Relaxed point defects in BaMgO2 (P3121)

Each is one defect in a periodic cell, named by the atoms that it adds and removes. Nearby atoms may have rearranged, and its site needn't be the most stable one. Unless it was free, the lattice is the bulk crystal's, which may come from another functional.

O in place of one Ba atom (Ba17Mg18O37, charge -1, atomic moments summing to 0.9 μB), loosely relaxed in r2SCAN:
72
Lattice="8.8515 5.1104 0 0 10.2208 0 0 0 13.5067" pbc="T T T"
Ba 1.959 3.29 0.047
Ba 4.852 8.546 0.026
O 3.928 10.973 0.068
O 6.772 5.811 0.217
O 0.864 5.808 0.258
Mg 1.841 7.329 1.018
Mg 7.576 7.332 1.08
Mg 4.662 12.41 1.109
O 0.386 2.462 2.013
O 3.469 7.24 2.008
O 6.414 12.479 1.958
Ba 5.022 5.116 2.225
Ba 7.986 10.184 2.267
O 0.432 7.669 2.378
O 3.465 3.001 2.474
O 6.355 8.005 2.474
O 0.524 8.88 3.213
Mg 1.743 2.856 3.348
Mg 4.649 8.058 3.375
Mg 7.54 13.156 3.424
O 0.895 4.435 4.239
O 6.605 4.381 4.271
Ba 7.926 6.762 4.409
O 3.931 9.523 4.389
Ba 1.984 6.891 4.497
Ba 4.814 12.003 4.454
O 7.544 11.69 4.738
O 4.615 6.627 4.776
O 1.7 1.599 4.859
Mg 5.441 5.118 5.648
Mg 2.495 10.208 5.55
Mg 8.439 10.193 5.589
O 7.611 8.663 6.439
O 4.6 3.614 6.526
O 1.675 8.717 6.488
Ba 4.911 8.486 6.722
Ba 7.841 13.53 6.715
Ba 1.931 3.36 6.756
O 0.79 5.821 6.988
O 6.738 5.766 7.01
O 3.742 10.914 7.015
Mg 7.614 7.279 7.842
Mg 1.707 7.295 7.852
Mg 4.644 12.395 7.879
O 3.441 7.278 8.722
O 6.396 12.418 8.724
O 0.471 2.209 8.757
Ba 5.015 5.107 8.993
Ba 2.039 10.231 8.976
Ba 7.966 10.229 8.985
O 0.49 8.028 9.228
O 6.385 8.046 9.214
O 3.437 2.917 9.279
Mg 1.703 2.922 10.142
Mg 4.655 8.068 10.098
Mg 7.618 13.168 10.104
O 3.76 9.571 10.917
O 0.807 4.417 10.984
O 6.738 4.438 10.979
Ba 1.963 6.852 11.187
Ba 7.815 6.927 11.232
Ba 4.918 12.002 11.269
O 1.627 1.503 11.524
O 4.663 6.661 11.494
O 7.624 11.767 11.5
Mg 5.492 5.142 12.367
Mg 2.535 10.239 12.388
Mg 8.453 10.252 12.384
O 1.733 8.628 13.093
O 4.629 3.654 13.239
O 7.534 8.757 13.206
Ba 7.921 13.642 13.478

O in place of one Ba atom (Ba17Mg18O37, charge -3, atomic moments summing to 0.9 μB), loosely relaxed in r2SCAN:
72
Lattice="8.8515 5.1104 0 0 10.2208 0 0 0 13.5067" pbc="T T T"
Ba 1.914 3.297 0.089
Ba 7.937 13.743 0.131
O 0.464 1.074 0.223
O 3.871 10.912 0.181
O 0.872 5.75 0.259
O 6.481 5.854 0.277
Mg 7.653 7.221 1.036
Mg 4.62 12.374 1.15
Mg 1.722 7.314 1.153
O 6.334 12.391 2.041
O 3.43 7.201 2.057
O 0.35 2.538 2.17
Ba 7.991 10.187 2.232
Ba 4.99 5.106 2.258
O 3.461 2.98 2.538
O 0.394 7.742 2.506
O 6.386 7.98 2.51
Mg 1.774 2.864 3.444
Mg 4.658 8.035 3.378
Mg 7.575 13.057 3.41
O 0.903 4.424 4.32
O 6.8 4.386 4.263
Ba 7.897 6.814 4.444
Ba 1.952 6.92 4.434
O 3.925 9.438 4.473
Ba 4.829 11.882 4.455
O 4.66 6.553 4.766
O 7.518 11.658 4.821
O 1.728 1.574 4.928
Mg 5.526 5.053 5.619
Mg 2.527 10.188 5.649
Mg 8.448 10.18 5.653
O 4.689 3.534 6.488
O 7.613 8.642 6.491
O 1.638 8.673 6.484
Ba 4.927 8.406 6.729
Ba 1.99 3.36 6.793
Ba 7.844 13.496 6.764
O 6.776 5.726 7.011
O 0.755 5.785 7.088
O 3.781 10.843 7.095
Mg 7.671 7.215 7.869
Mg 1.699 7.276 7.884
Mg 4.671 12.357 7.898
O 0.543 2.175 8.739
O 3.457 7.231 8.689
O 6.407 12.405 8.766
Ba 5.083 5.069 9.031
Ba 2.133 10.17 9.14
Ba 7.896 10.165 9.054
O 3.468 2.97 9.243
O 6.455 7.897 9.253
O 0.485 8.01 9.28
Mg 1.743 2.93 10.12
Mg 4.711 7.948 10.078
Mg 7.605 13.132 10.184
O 3.98 9.502 10.86
O 0.762 4.361 10.997
O 6.777 4.443 11.032
Ba 1.949 6.815 11.259
Ba 4.825 11.862 11.347
O 1.849 1.461 11.4
O 4.569 6.513 11.419
Ba 7.935 6.851 11.366
O 7.607 11.749 11.56
Mg 5.422 5.07 12.371
Mg 8.422 10.23 12.415
Mg 2.136 10.43 12.932
O 1.753 8.542 13.13
O 7.489 8.757 13.241
O 4.586 3.574 13.255
Ba 4.774 8.463 13.473

O in place of one Mg atom (Ba18Mg17O37, charge +2), loosely relaxed in r2SCAN:
72
Lattice="8.8515 5.1104 0 0 10.2208 0 0 0 13.5067" pbc="T T T"
Ba 4.868 8.428 0.005
O 6.726 5.795 0.179
O 0.755 5.826 0.273
O 3.772 10.884 0.319
Mg 7.647 7.243 1.079
Mg 4.654 12.415 1.093
Mg 1.666 7.299 1.161
O 0.521 2.196 1.952
O 3.408 7.273 2.017
O 6.364 12.462 1.99
Ba 5.072 5.089 2.204
Ba 7.817 10.218 2.224
O 3.434 3.029 2.418
Ba 2.111 10.228 2.423
O 6.432 7.867 2.488
O 0.484 8.051 2.568
Mg 1.705 3.08 3.249
Mg 4.719 7.92 3.334
Mg 7.577 13.154 3.383
O 4.186 9.561 4.134
O 0.765 4.489 4.177
O 6.722 4.429 4.271
Ba 4.754 12.021 4.416
Ba 1.938 6.844 4.457
Ba 7.895 6.838 4.502
O 1.743 1.712 4.661
O 4.562 6.573 4.767
O 7.505 11.747 4.773
Mg 5.433 5.076 5.622
Mg 8.393 10.252 5.597
O 2.664 10.097 6.127
O 4.611 3.512 6.475
O 7.66 8.697 6.496
Ba 4.965 8.418 6.643
O 1.841 9.055 6.634
Ba 1.858 3.325 6.732
Ba 7.747 13.531 6.738
O 0.843 5.945 6.887
O 6.659 5.804 7.009
O 3.481 10.711 7.169
Mg 7.585 7.273 7.888
Mg 4.622 12.423 7.892
Mg 1.73 7.233 7.97
O 3.459 7.343 8.709
O 6.351 12.327 8.689
O 0.451 2.217 8.778
Ba 4.958 5.14 9.008
Ba 7.976 10.196 9.001
O 3.397 2.844 9.224
O 0.435 7.997 9.187
O 6.367 8.072 9.236
Ba 1.84 10.211 9.255
Mg 1.694 2.943 10.148
Mg 4.641 8.081 10.113
Mg 7.561 13.118 10.086
O 6.72 4.427 10.91
O 0.835 4.446 11.006
O 3.713 9.511 11.05
Ba 1.939 6.886 11.314
Ba 7.798 6.911 11.251
Ba 4.879 11.93 11.261
O 1.659 1.515 11.541
O 4.614 6.614 11.467
O 7.558 11.715 11.469
Mg 5.477 5.093 12.313
Mg 8.401 10.228 12.374
Mg 2.497 10.241 12.474
O 4.652 3.574 13.182
O 1.662 8.698 13.277
O 7.562 8.717 13.258
Ba 1.95 3.376 13.481
Ba 7.84 13.561 13.482

O in place of one Mg atom (Ba18Mg17O37, charge -2), loosely relaxed in r2SCAN:
72
Lattice="8.8515 5.1104 0 0 10.2208 0 0 0 13.5067" pbc="T T T"
Ba 7.832 13.55 0.037
Ba 4.774 8.525 0.112
O 6.799 5.754 0.223
O 3.687 11.001 0.176
O 0.7 5.822 0.318
Mg 7.63 7.253 1.095
Mg 1.635 7.283 1.207
Mg 4.611 12.388 1.177
O 0.525 2.277 1.906
O 3.396 7.188 2.007
O 6.38 12.504 1.959
Ba 5.083 5.065 2.265
Ba 7.686 10.175 2.336
Ba 2.011 10.302 2.408
O 3.4 3.045 2.461
O 6.473 7.717 2.565
O 0.442 8.074 2.59
O 4.601 9.94 2.903
Mg 1.667 3.104 3.312
Mg 4.72 7.9 3.303
Mg 7.522 13.129 3.434
O 0.697 4.53 4.205
O 3.9 9.458 4.17
O 6.73 4.438 4.31
Ba 7.939 6.828 4.562
Ba 1.888 6.924 4.563
O 1.733 1.744 4.682
Ba 4.598 11.941 4.713
O 4.548 6.582 4.769
O 7.464 11.738 4.827
Mg 5.458 5.125 5.662
Mg 8.327 10.22 5.653
O 7.47 8.688 6.467
O 4.535 3.706 6.606
O 1.711 8.505 6.609
Ba 1.883 3.319 6.744
Ba 4.661 8.5 6.748
Ba 7.891 13.568 6.753
O 6.731 5.772 7.042
O 0.7 5.704 7.102
O 4.083 10.887 7.239
Mg 7.518 7.32 7.878
Mg 1.658 7.15 7.981
Mg 4.685 12.504 7.985
O 0.423 2.2 8.723
Ba 2.059 10.219 8.748
O 6.421 12.56 8.789
O 3.388 7.192 8.854
Ba 5.021 5.131 9.032
Ba 7.799 10.25 9.017
O 3.393 2.966 9.339
O 6.316 8.013 9.292
O 0.494 7.974 9.363
Mg 1.624 2.921 10.13
Mg 4.591 8.038 10.176
Mg 7.606 13.184 10.193
O 0.717 4.417 11.012
O 6.733 4.465 11.029
O 3.684 9.538 10.988
Ba 1.912 6.87 11.309
Ba 7.799 6.909 11.273
Ba 4.82 11.995 11.288
O 1.571 1.539 11.542
O 7.494 11.725 11.545
O 4.609 6.66 11.609
Mg 5.479 5.124 12.409
Mg 2.428 10.235 12.361
Mg 8.348 10.224 12.427
O 4.628 3.61 13.252
O 1.68 8.695 13.297
O 7.44 8.738 13.281
Ba 1.958 3.391 13.5

O in place of one Mg atom (Ba18Mg17O37, charge -4), loosely relaxed in r2SCAN:
72
Lattice="8.8515 5.1104 0 0 10.2208 0 0 0 13.5067" pbc="T T T"
Ba 1.918 3.466 0.023
Ba 7.756 13.467 0.049
Ba 4.75 8.456 0.095
O 6.849 5.689 0.174
O 0.687 5.838 0.19
O 3.7 10.924 0.291
Mg 7.584 7.267 0.997
Mg 1.587 7.29 1.137
Mg 4.549 12.436 1.169
O 0.402 2.415 1.919
O 3.335 7.161 1.896
O 6.27 12.428 2.027
O 6.226 7.772 2.223
Ba 4.978 5.205 2.29
O 3.317 3.074 2.416
O 0.324 8.072 2.447
Ba 7.668 10.161 2.355
Ba 1.814 10.3 2.396
Mg 1.618 3.145 3.329
Mg 7.461 13.2 3.414
Mg 4.834 8.203 3.493
O 3.435 9.399 3.953
O 0.666 4.592 4.193
O 6.751 4.583 4.217
Ba 1.862 7.084 4.538
Ba 7.757 7.07 4.52
O 6.286 9.405 4.506
O 1.597 1.79 4.692
O 4.563 6.593 4.712
Ba 4.567 11.583 4.673
O 7.613 11.99 4.892
Mg 8.033 10.187 5.505
Mg 5.439 5.105 5.6
O 4.506 3.683 6.521
Ba 4.806 8.469 6.632
Ba 1.763 3.407 6.693
O 1.712 8.578 6.688
O 7.782 8.657 6.738
Ba 7.945 13.656 6.752
O 6.643 5.816 7.023
O 0.68 5.779 7.088
O 4.222 10.822 7.276
Mg 4.689 12.524 7.902
Mg 1.656 7.174 7.99
Mg 7.579 7.219 7.964
Ba 2.172 10.187 8.717
O 0.46 1.994 8.83
O 6.404 12.599 8.76
O 3.382 7.189 8.885
Ba 7.785 10.258 8.918
Ba 4.98 5.132 8.985
O 3.399 2.94 9.292
O 6.352 7.936 9.347
O 0.498 7.994 9.398
Mg 1.652 2.895 10.123
Mg 4.613 8.011 10.19
Mg 7.591 13.175 10.169
O 0.733 4.426 10.923
O 6.685 4.441 10.984
O 3.715 9.524 11.017
Ba 4.808 11.972 11.242
Ba 7.859 6.82 11.254
Ba 1.899 6.872 11.293
O 7.447 11.714 11.509
O 1.681 1.597 11.613
O 4.576 6.608 11.605
Mg 8.329 10.2 12.326
Mg 5.484 5.098 12.391
Mg 2.458 10.237 12.401
O 7.464 8.683 13.129
O 4.623 3.574 13.209
O 1.584 8.716 13.225

O in place of one Mg atom (Ba18Mg17O37, charge +1, atomic moments summing to 0.9 μB), loosely relaxed in r2SCAN:
72
Lattice="8.8515 5.1104 0 0 10.2208 0 0 0 13.5067" pbc="T T T"
O 6.749 5.782 0.174
O 0.761 5.825 0.273
O 3.774 10.887 0.302
Mg 7.645 7.249 1.069
Mg 4.647 12.421 1.078
Mg 1.664 7.303 1.16
O 0.52 2.2 1.942
O 3.414 7.258 2
O 6.362 12.471 1.976
Ba 5.071 5.102 2.186
Ba 7.815 10.213 2.213
O 3.437 3.025 2.412
Ba 2.101 10.225 2.399
O 6.439 7.865 2.485
O 0.481 8.057 2.566
Mg 1.705 3.085 3.245
Mg 4.72 7.92 3.324
Mg 7.572 13.148 3.383
O 4.166 9.571 4.099
O 0.776 4.511 4.161
O 6.723 4.43 4.265
Ba 4.757 12.018 4.425
Ba 7.894 6.826 4.481
Ba 1.938 6.87 4.454
O 1.747 1.725 4.653
O 4.561 6.572 4.767
O 7.478 11.745 4.776
Mg 5.442 5.08 5.623
Mg 8.395 10.258 5.581
O 2.681 10.089 6.187
O 4.61 3.516 6.482
O 7.662 8.698 6.479
Ba 1.86 3.329 6.737
Ba 4.949 8.425 6.651
O 1.848 9.016 6.685
Ba 7.754 13.519 6.738
O 0.839 5.954 6.882
O 6.67 5.799 7.015
O 3.535 10.693 7.255
Mg 7.579 7.284 7.882
Mg 4.604 12.418 7.906
Mg 1.74 7.252 7.96
O 3.464 7.299 8.718
O 6.345 12.332 8.696
O 0.447 2.224 8.773
Ba 4.975 5.129 9.01
Ba 7.978 10.201 8.997
O 0.442 7.969 9.215
O 6.366 8.084 9.236
O 3.398 2.872 9.253
Ba 1.821 10.207 9.266
Mg 4.635 8.073 10.108
Mg 7.559 13.106 10.097
Mg 1.684 2.943 10.151
O 6.743 4.431 10.913
O 0.826 4.447 11.006
O 3.704 9.504 11.042
Ba 1.948 6.882 11.322
Ba 7.784 6.929 11.254
Ba 4.868 11.925 11.255
O 1.646 1.51 11.545
O 4.628 6.61 11.473
O 7.537 11.711 11.485
Mg 5.492 5.088 12.315
Mg 8.4 10.23 12.379
Mg 2.497 10.232 12.47
O 4.641 3.576 13.164
O 7.539 8.726 13.246
O 1.655 8.693 13.264
Ba 1.949 3.389 13.488
Ba 4.866 8.429 13.504
Ba 7.854 13.57 13.476

O in place of one Mg atom (Ba18Mg17O37, charge -1, atomic moments summing to 0.9 μB), loosely relaxed in r2SCAN:
72
Lattice="8.8515 5.1104 0 0 10.2208 0 0 0 13.5067" pbc="T T T"
Ba 7.83 13.548 0.02
Ba 4.785 8.511 0.095
O 6.787 5.755 0.23
O 3.685 10.991 0.187
O 0.701 5.809 0.325
Mg 7.623 7.252 1.101
Mg 1.639 7.27 1.199
Mg 4.618 12.38 1.176
O 0.521 2.246 1.92
O 3.391 7.193 2.022
O 6.384 12.5 1.969
Ba 5.078 5.063 2.245
Ba 7.698 10.188 2.312
Ba 2.004 10.27 2.321
O 3.418 3.008 2.493
O 6.46 7.736 2.572
O 0.455 8.066 2.586
O 4.601 9.954 2.907
Mg 1.677 3.077 3.289
Mg 4.704 7.911 3.307
Mg 7.541 13.142 3.426
O 0.699 4.447 4.249
O 3.904 9.519 4.161
O 6.709 4.431 4.31
Ba 1.887 6.894 4.537
Ba 7.878 6.835 4.564
O 1.719 1.738 4.71
Ba 4.695 11.992 4.679
O 4.554 6.616 4.785
O 7.495 11.739 4.814
Mg 5.449 5.137 5.668
Mg 8.321 10.218 5.668
O 7.466 8.692 6.477
O 4.533 3.704 6.595
O 1.745 8.502 6.584
Ba 1.899 3.334 6.796
Ba 4.67 8.512 6.75
Ba 7.884 13.577 6.773
O 6.734 5.773 7.038
O 0.716 5.726 7.086
O 4.016 10.911 7.194
Mg 7.52 7.315 7.887
Mg 1.665 7.162 7.988
Mg 4.67 12.507 7.976
O 0.427 2.219 8.73
O 3.39 7.207 8.849
Ba 2.035 10.229 8.821
O 6.412 12.532 8.77
Ba 5.027 5.138 9.039
Ba 7.808 10.241 9.036
O 3.388 2.965 9.33
O 0.49 7.996 9.347
O 6.314 8.018 9.289
Mg 1.628 2.929 10.144
Mg 4.594 8.038 10.18
Mg 7.597 13.18 10.179
O 0.73 4.424 11.023
O 6.713 4.45 11.025
O 3.682 9.54 10.985
Ba 1.903 6.881 11.322
Ba 7.789 6.897 11.274
Ba 4.821 11.993 11.293
O 1.573 1.525 11.531
O 7.501 11.722 11.531
O 4.595 6.653 11.606
Mg 5.471 5.122 12.409
Mg 2.434 10.23 12.361
Mg 8.348 10.223 12.427
O 4.625 3.607 13.264
O 1.681 8.702 13.313
O 7.448 8.737 13.29
Ba 1.96 3.383 13.479

O in place of one Mg atom (Ba18Mg17O37, charge -3, atomic moments summing to 0.9 μB), relaxed in r2SCAN:
72
Lattice="8.8515 5.1104 0 0 10.2208 0 0 0 13.5067" pbc="T T T"
Ba 1.992 3.34 0.01
Ba 7.841 13.574 0.035
Ba 4.771 8.599 0.11
O 3.617 11.078 0.087
O 6.802 5.772 0.226
O 0.737 5.818 0.296
Mg 7.634 7.261 1.116
Mg 1.65 7.284 1.198
Mg 4.636 12.276 1.263
O 0.534 2.262 1.922
O 6.432 12.581 1.944
O 3.423 7.231 1.967
Ba 5.06 5.092 2.299
Ba 7.66 10.191 2.338
Ba 2.111 10.273 2.431
O 3.412 3.011 2.489
O 4.804 10.101 2.509
O 6.48 7.711 2.586
O 0.468 8.074 2.589
Mg 1.671 3.097 3.326
Mg 4.709 8.082 3.278
Mg 7.548 13.14 3.441
O 0.719 4.539 4.219
O 6.783 4.444 4.335
O 3.679 9.308 4.366
Ba 7.929 6.835 4.562
Ba 1.944 6.989 4.566
O 1.727 1.756 4.716
O 4.578 6.553 4.72
Ba 4.563 11.747 4.69
O 7.46 11.736 4.826
Mg 5.462 5.107 5.65
Mg 8.343 10.229 5.651
O 7.451 8.713 6.469
O 4.557 3.669 6.588
Ba 1.902 3.353 6.722
O 1.637 8.517 6.67
Ba 4.642 8.451 6.713
Ba 7.87 13.566 6.756
O 0.681 5.706 7.13
O 6.711 5.776 7.052
O 4.111 10.848 7.304
Mg 7.511 7.33 7.865
Mg 1.63 7.148 8.018
Mg 4.685 12.497 7.988
O 0.421 2.213 8.689
Ba 2.043 10.217 8.743
O 3.381 7.166 8.85
O 6.414 12.573 8.808
Ba 5.027 5.127 9.034
Ba 7.771 10.245 9.022
O 3.384 2.979 9.332
O 6.314 8.002 9.296
O 0.496 7.959 9.422
Mg 1.605 2.928 10.107
Mg 4.581 8.031 10.167
Mg 7.602 13.175 10.22
O 0.7 4.412 11.002
O 6.721 4.461 11.039
O 3.672 9.535 10.965
Ba 1.932 6.844 11.337
Ba 7.773 6.918 11.289
Ba 4.807 12.007 11.308
O 1.529 1.514 11.48
O 4.614 6.642 11.588
O 7.47 11.71 11.563
Mg 2.396 10.228 12.32
Mg 5.474 5.125 12.432
Mg 8.359 10.219 12.437
O 4.639 3.603 13.277
O 1.676 8.692 13.278
O 7.45 8.738 13.288

Ba in place of one O atom (Ba19Mg18O35, charge +2), loosely relaxed in r2SCAN:
72
Lattice="8.8515 5.1104 0 0 10.2208 0 0 0 13.5067" pbc="T T T"
Ba 7.813 13.547 0.003
O 0.933 5.77 0.127
O 6.752 5.79 0.288
O 3.696 10.891 0.276
Mg 1.692 7.284 1.049
Mg 7.555 7.312 1.141
Mg 4.643 12.283 1.206
O 3.407 7.142 1.846
O 0.417 2.223 2.013
Ba 8.309 10.236 2.02
Ba 4.993 5.083 2.132
Ba 1.943 10.221 2.167
O 6.226 12.032 2.334
O 3.316 2.988 2.402
O 0.368 7.884 2.44
O 6.308 8.011 2.583
Mg 4.451 7.803 3.281
Mg 1.622 2.954 3.355
Mg 7.537 13.033 3.461
O 3.591 9.383 4.084
O 6.602 4.344 4.25
O 0.789 4.438 4.26
Ba 6.042 9.938 4.268
Ba 7.943 6.653 4.448
Ba 1.837 6.92 4.553
Ba 4.507 12.617 4.572
O 1.75 1.546 4.75
O 4.525 6.586 4.785
O 7.718 11.792 4.974
Mg 2.586 10.21 5.575
Mg 5.486 5.193 5.681
Mg 8.574 10.207 5.793
O 1.777 8.735 6.576
O 4.654 3.754 6.68
O 4.006 10.921 6.775
Ba 1.979 3.335 6.905
Ba 4.724 8.274 6.933
Ba 7.864 13.633 6.87
O 6.754 5.903 6.964
O 0.951 5.744 7.131
Mg 7.629 7.326 7.896
Mg 4.744 12.36 7.881
Mg 1.722 7.287 7.963
O 0.496 2.168 8.752
O 6.429 12.469 8.801
O 3.439 7.265 8.852
Ba 2.102 10.229 9.019
Ba 5.021 5.058 9.082
Ba 7.943 10.27 9.089
O 3.447 2.772 9.247
O 6.382 8.051 9.243
O 0.506 8.076 9.291
Mg 1.719 2.894 10.132
Mg 4.688 8.018 10.195
Mg 7.648 13.179 10.186
O 0.856 4.402 10.958
O 6.762 4.431 11.045
O 3.795 9.515 11.031
Ba 1.972 6.875 11.264
Ba 7.862 6.861 11.274
Ba 4.927 11.946 11.281
O 1.67 1.484 11.502
O 7.598 11.72 11.532
O 4.661 6.601 11.566
Mg 8.474 10.19 12.319
Mg 5.514 5.092 12.413
Mg 2.5 10.2 12.365
O 1.6 8.738 13.245
O 4.801 3.511 13.34
O 7.598 8.746 13.281
Ba 2.03 3.283 13.445
Ba 4.897 8.492 13.497

Ba in place of one O atom (Ba19Mg18O35, charge +4), loosely relaxed in r2SCAN:
72
Lattice="8.8515 5.1104 0 0 10.2208 0 0 0 13.5067" pbc="T T T"
Ba 7.793 13.575 0.016
O 0.865 5.796 0.2
O 3.726 10.923 0.213
O 6.715 5.853 0.294
Mg 1.69 7.314 1.044
Mg 4.649 12.348 1.126
Mg 7.576 7.341 1.19
O 3.406 7.262 1.92
O 0.459 2.161 2.035
Ba 4.97 5.082 2.126
Ba 2.064 10.251 2.125
Ba 8.104 10.275 2.066
O 6.308 12.269 2.135
O 3.333 3.009 2.411
O 0.446 7.963 2.493
O 6.484 8.114 2.708
Mg 4.638 7.923 3.209
Mg 1.648 2.949 3.375
Mg 7.572 13.095 3.4
O 3.888 9.517 4.073
O 6.633 4.357 4.223
Ba 2.068 7.006 4.308
O 0.687 4.347 4.375
Ba 8.037 6.514 4.362
Ba 4.653 12.45 4.427
O 4.6 6.658 4.716
O 1.848 1.51 4.782
Ba 6.233 9.644 4.865
O 7.558 11.799 4.919
Mg 5.462 5.178 5.594
Mg 0.017 5.558 5.636
Mg 2.73 10.165 5.571
O 1.872 8.589 6.461
O 4.668 3.7 6.588
Ba 2.002 3.328 6.835
O 6.745 6.049 6.808
O 4.244 10.715 6.768
Ba 7.8 13.702 6.873
Ba 4.553 8.009 7.063
O 0.754 5.65 7.315
Mg 4.753 12.301 7.816
Mg 1.594 7.261 7.977
Mg 7.554 6.975 8.215
O 0.475 2.206 8.667
O 6.412 12.498 8.766
O 3.284 7.144 8.931
Ba 2.128 10.235 9.032
O 3.388 2.701 9.158
Ba 4.837 4.921 9.169
O 6.285 7.977 9.219
O 0.438 8.206 9.22
Ba 7.825 10.216 9.203
Mg 1.67 2.905 10.102
Mg 4.607 7.953 10.226
Mg 7.613 13.224 10.164
O 0.775 4.37 10.991
O 6.712 4.487 11.006
O 3.784 9.509 11.006
Ba 1.866 6.886 11.278
Ba 4.896 11.953 11.282
Ba 7.883 6.861 11.442
O 1.65 1.479 11.452
O 7.604 11.735 11.488
O 4.548 6.582 11.593
Mg 2.486 10.213 12.342
Mg 5.473 5.122 12.415
Mg 8.433 10.217 12.378
O 1.602 8.76 13.245
O 4.722 3.561 13.278
O 7.553 8.775 13.333
Ba 4.877 8.499 13.442
Ba 1.996 3.335 13.452

Ba in place of one O atom (Ba19Mg18O35, charge -2), loosely relaxed in r2SCAN:
72
Lattice="8.8515 5.1104 0 0 10.2208 0 0 0 13.5067" pbc="T T T"
Ba 7.829 13.628 0.083
O 0.939 5.772 0.182
O 3.81 10.837 0.183
O 6.72 5.838 0.301
Mg 1.728 7.302 1.066
Mg 7.571 7.36 1.114
Mg 4.695 12.275 1.104
O 3.453 7.147 1.85
O 0.444 2.332 1.954
Ba 8.156 10.295 2.07
O 6.355 12.332 2.106
Ba 1.987 10.353 2.198
O 3.288 2.73 2.267
Ba 4.93 4.98 2.264
O 0.455 7.951 2.42
O 6.3 8.21 2.399
Mg 4.52 7.936 3.205
Mg 1.661 3.085 3.395
Mg 7.616 13.126 3.429
O 3.603 9.443 4.086
O 0.344 4.258 4.257
O 6.575 4.316 4.291
Ba 7.861 6.732 4.406
Ba 1.905 6.805 4.518
Ba 6.147 9.834 4.549
Ba 4.525 12.544 4.531
O 1.709 1.506 4.643
O 4.968 6.884 4.738
O 7.901 11.795 4.82
Mg 2.457 10.164 5.551
Mg 5.346 5.185 5.656
Mg 8.544 10.214 5.892
O 1.785 8.59 6.529
Ba 2.085 3.246 6.82
O 4.867 3.587 6.761
Ba 7.716 13.537 6.825
O 3.599 10.963 6.92
O 6.665 5.82 7.042
Ba 4.706 8.302 6.988
O 0.937 5.653 7.219
Mg 7.617 7.292 7.859
Mg 4.793 12.196 7.896
Mg 1.708 7.228 7.954
O 0.446 2.156 8.833
O 3.396 7.231 8.908
Ba 5.029 4.995 9.027
Ba 2.038 10.227 8.96
O 6.377 12.499 9.007
Ba 7.876 10.26 9.101
O 3.451 2.746 9.268
O 0.493 8.029 9.293
O 6.38 7.979 9.284
Mg 1.725 2.904 10.133
Mg 4.674 7.99 10.191
Mg 7.676 13.205 10.255
O 0.894 4.419 10.99
O 3.788 9.512 10.977
O 6.815 4.488 11.088
Ba 7.873 6.89 11.247
Ba 1.962 6.866 11.258
Ba 4.932 11.949 11.26
O 1.682 1.497 11.533
O 4.629 6.601 11.584
O 7.642 11.783 11.63
Mg 2.534 10.19 12.336
Mg 8.499 10.218 12.344
Mg 5.511 5.116 12.427
O 1.648 8.728 13.223
O 7.595 8.75 13.203
O 4.75 3.539 13.272
Ba 2.017 3.318 13.478
Ba 4.917 8.459 13.486

Ba in place of one O atom (Ba19Mg18O35, charge -4), loosely relaxed in r2SCAN:
72
Lattice="8.8515 5.1104 0 0 10.2208 0 0 0 13.5067" pbc="T T T"
O 3.705 10.987 0.021
O 0.959 5.781 0.123
Ba 4.952 8.583 0.054
Ba 7.9 13.671 0.055
O 6.777 5.848 0.202
Mg 1.785 7.264 1.056
Mg 7.638 7.301 1.128
Mg 4.8 12.194 1.127
O 3.513 7.191 1.821
O 0.526 2.336 1.933
Ba 8.197 10.368 2.047
O 6.465 12.741 2.034
Ba 5.03 4.981 2.235
Ba 2.183 10.338 2.238
O 3.358 2.698 2.256
O 0.559 7.878 2.436
O 6.368 7.853 2.507
Mg 4.542 7.87 3.259
Mg 1.712 3.131 3.374
Mg 7.72 13.24 3.431
O 0.284 4.185 4.289
O 3.567 9.281 4.292
O 6.611 4.308 4.42
Ba 7.921 6.726 4.399
Ba 6.157 9.84 4.412
Ba 1.922 6.812 4.533
Ba 4.592 12.543 4.502
O 1.773 1.521 4.63
O 7.933 11.804 4.747
O 4.822 6.779 4.813
Mg 2.401 10.166 5.606
Mg 5.374 5.173 5.719
Mg 8.489 10.216 5.883
O 1.673 8.62 6.589
Ba 2.045 3.247 6.799
O 4.764 3.606 6.775
Ba 7.693 13.479 6.814
Ba 4.693 8.391 6.929
O 3.443 10.989 7.034
O 6.641 5.787 7.133
O 0.916 5.667 7.192
Mg 7.586 7.313 7.843
Mg 4.742 12.194 7.896
Mg 1.691 7.229 7.96
O 0.405 2.176 8.825
O 3.399 7.215 8.868
Ba 1.921 10.216 8.991
O 6.332 12.519 9.007
Ba 5.013 4.973 9.053
Ba 7.842 10.279 9.072
O 3.415 2.783 9.304
O 0.475 7.952 9.33
O 6.349 8.049 9.266
Mg 1.676 2.903 10.13
Mg 4.646 8.008 10.172
Mg 7.644 13.187 10.256
O 3.734 9.53 10.911
O 0.84 4.422 10.964
O 6.807 4.494 11.058
Ba 7.81 6.92 11.247
Ba 1.989 6.825 11.27
Ba 4.904 11.965 11.272
O 1.564 1.458 11.48
O 4.637 6.616 11.557
O 7.609 11.755 11.61
Mg 2.48 10.189 12.282
Mg 5.509 5.125 12.413
Mg 8.482 10.208 12.355
O 4.756 3.551 13.248
O 1.719 8.686 13.203
O 7.622 8.73 13.243
Ba 2.067 3.261 13.495
